Relaxed surfaces of Ta2N4Be3 (P63/mmc)

Miller indices refer to the conventional cell with roughly a = 5.8 Å, c = 10.5 Å. A slab's termination, or an adsorbate's site, needn't be the most stable one. Unless it was free, the lattice is the bulk crystal's, which may come from another functional.

A (0001) slab (12 Be, 16 N and 8 Ta atoms), relaxed in r2SCAN:
36
Lattice="5.8776 0 0 -2.9388 5.0902 0 0 0 24.0393" pbc="T T F"
Be 1.431 0.826 7.607
Be 4.446 0.826 7.607
Be 2.939 3.437 7.607
N 2.939 1.697 7.854
N 0 1.601 8.04
N -1.553 4.29 8.04
N 1.553 4.29 8.04
Ta -1.418 2.575 9.421
Ta 1.418 2.575 9.421
Ta 0 5.031 9.421
Ta 0 0 9.518
N 2.939 1.697 10.813
N 0 1.658 10.899
N -1.503 4.261 10.899
N 1.503 4.261 10.899
Be 1.574 0.909 11.456
Be 4.303 0.909 11.456
Be 2.939 3.272 11.456
Be 0 1.818 12.584
Be -1.365 4.181 12.584
Be 1.365 4.181 12.584
N 1.436 0.829 13.141
N 4.442 0.829 13.141
N 2.939 3.432 13.141
N 0 3.393 13.226
Ta 0 0 14.521
Ta 2.939 0.059 14.619
Ta 1.521 2.516 14.619
Ta 4.357 2.516 14.619
N 1.386 0.8 15.999
N 4.491 0.8 15.999
N 2.939 3.489 15.999
N 0 3.393 16.185
Be 0 1.653 16.432
Be -1.507 4.264 16.432
Be 1.507 4.264 16.432
